Relaxed point defects in ZrY5N6 (P63/mmc)

Each is one defect in a periodic cell, named by the atoms that it adds and removes. Nearby atoms may have rearranged, and its site needn't be the most stable one. Unless it was free, the lattice is the bulk crystal's, which may come from another functional.

O in place of one N atom (N83OY70Zr14), relaxed in r2SCAN:
168
Lattice="-8.5087 -2.9475 0 6.807 -5.895 0 0 0 33.851" pbc="T T T"
Y 3.413 -5.895 -0.001
Y -1.704 -2.953 -0.001
Y -5.107 -2.94 -0.001
Y 1.704 -2.946 -0.001
O -1.7 -6.877 1.425
N 1.684 -6.882 1.425
N -6.819 -3.914 1.424
N -3.387 -3.944 1.425
N -0.004 -3.949 1.424
N 3.425 -3.925 1.424
N -1.695 -0.962 1.425
Y 0.027 -7.873 2.878
Y -5.1 -4.918 2.854
Y -1.701 -4.883 2.878
Y 1.696 -4.911 2.854
Y 5.082 -4.926 2.878
Y -3.402 -1.964 2.854
Y 0.006 -1.958 2.854
N -1.702 -8.834 4.249
N -3.394 -5.897 4.249
N -0.005 -5.899 4.249
N 3.419 -5.89 4.253
N -1.704 -2.961 4.253
N -5.114 -2.937 4.253
N 1.703 -2.947 4.264
Y -1.7 -6.877 5.699
Y 1.705 -6.876 5.704
Y -6.806 -3.932 5.703
Y -3.403 -3.929 5.704
Y 0.004 -3.928 5.703
Y 3.403 -3.928 5.702
Y -1.7 -0.983 5.704
N 0.002 -7.858 7.099
N -5.103 -4.911 7.097
N -1.702 -4.912 7.099
N 1.704 -4.913 7.097
N 5.107 -4.913 7.099
N -3.402 -1.964 7.095
N 0.001 -1.964 7.097
Zr -3.402 -5.895 8.461
Zr 0.001 -5.894 8.461
Zr 3.406 -5.894 8.461
Zr -8.507 -2.946 8.461
Zr -5.105 -2.946 8.461
Zr -1.7 -2.948 8.461
Zr 1.703 -2.947 8.462
N 0.002 -7.859 9.81
N -5.104 -4.912 9.809
N -1.701 -4.912 9.81
N 1.703 -4.912 9.809
N 5.107 -4.912 9.81
N -3.402 -1.964 9.809
N 0.001 -1.964 9.809
Y -1.7 -6.877 11.234
Y 1.703 -6.877 11.234
Y -6.806 -3.929 11.234
Y -3.402 -3.929 11.234
Y 0.001 -3.929 11.234
Y 3.405 -3.929 11.234
Y -1.7 -0.982 11.234
N -3.402 -5.894 12.647
N 0.001 -5.894 12.647
N 3.405 -5.894 12.647
N -8.507 -2.947 12.647
N -5.104 -2.947 12.647
N -1.7 -2.947 12.647
N 1.703 -2.947 12.647
Y 0.001 -7.859 14.077
Y -5.104 -4.912 14.077
Y -1.7 -4.912 14.077
Y 1.703 -4.912 14.077
Y 5.107 -4.912 14.077
Y -3.402 -1.964 14.077
Y 0.001 -1.964 14.077
N -1.7 -6.877 15.499
N 1.703 -6.877 15.499
N -6.806 -3.929 15.499
N -3.402 -3.929 15.499
N 0.001 -3.929 15.499
N 3.405 -3.929 15.499
N -1.7 -0.982 15.499
Y -3.402 -5.894 16.926
Y 0.001 -5.894 16.926
Y 3.405 -5.894 16.926
Y -8.507 -2.947 16.926
Y -5.104 -2.947 16.926
Y -1.7 -2.947 16.926
Y 1.703 -2.947 16.926
N 0.001 -7.859 18.352
N -5.104 -4.912 18.352
N -1.7 -4.912 18.352
N 1.703 -4.912 18.352
N 5.107 -4.912 18.352
N -3.402 -1.964 18.352
N 0.001 -1.964 18.352
Y -1.7 -6.877 19.774
Y 1.703 -6.877 19.774
Y -6.806 -3.929 19.774
Y -3.402 -3.929 19.774
Y 0.001 -3.929 19.774
Y 3.405 -3.929 19.774
Y -1.7 -0.982 19.774
N -3.402 -5.894 21.204
N 0.001 -5.894 21.204
N 3.405 -5.894 21.204
N -8.507 -2.947 21.204
N -5.104 -2.947 21.204
N -1.7 -2.947 21.204
N 1.703 -2.947 21.204
Y 0.001 -7.859 22.617
Y -5.104 -4.912 22.617
Y -1.7 -4.912 22.617
Y 1.703 -4.912 22.617
Y 5.107 -4.912 22.617
Y -3.402 -1.964 22.618
Y 0.001 -1.964 22.617
N -1.7 -6.877 24.041
N 1.703 -6.877 24.041
N -6.806 -3.929 24.041
N -3.402 -3.929 24.041
N 0.001 -3.929 24.041
N 3.405 -3.929 24.041
N -1.7 -0.982 24.041
Zr -3.402 -5.894 25.391
Zr 0.001 -5.894 25.391
Zr 3.405 -5.894 25.391
Zr -8.507 -2.947 25.391
Zr -5.104 -2.947 25.391
Zr -1.7 -2.947 25.391
Zr 1.703 -2.947 25.391
N -1.7 -6.877 26.751
N 1.704 -6.877 26.751
N -6.806 -3.929 26.751
N -3.402 -3.929 26.751
N 0.001 -3.929 26.751
N 3.405 -3.929 26.751
N -1.701 -0.982 26.751
Y 0.001 -7.859 28.154
Y -5.103 -4.912 28.153
Y -1.7 -4.912 28.154
Y 1.702 -4.912 28.153
Y 5.107 -4.911 28.154
Y -3.402 -1.964 28.152
Y 0.002 -1.963 28.153
N -3.404 -5.895 29.591
N 0.001 -5.892 29.591
N 3.405 -5.893 29.595
N -8.505 -2.948 29.591
N -5.105 -2.947 29.595
N -1.699 -2.947 29.595
N 1.703 -2.947 29.597
Y -1.7 -6.877 30.995
Y 1.706 -6.878 30.992
Y -6.804 -3.93 30.99
Y -3.402 -3.926 30.992
Y 0.001 -3.928 30.99
Y 3.404 -3.93 30.99
Y -1.703 -0.983 30.992
N -5.092 -4.923 32.448
N 1.688 -4.916 32.448
N -3.402 -1.964 32.435
N 0.006 -1.948 32.447
N -0.006 -7.856 32.451
N -1.699 -4.92 32.451
N 5.113 -4.906 32.451
Y -3.427 -5.88 33.825
Y 0.027 -5.879 33.825
Y 0.002 -0.028 33.825
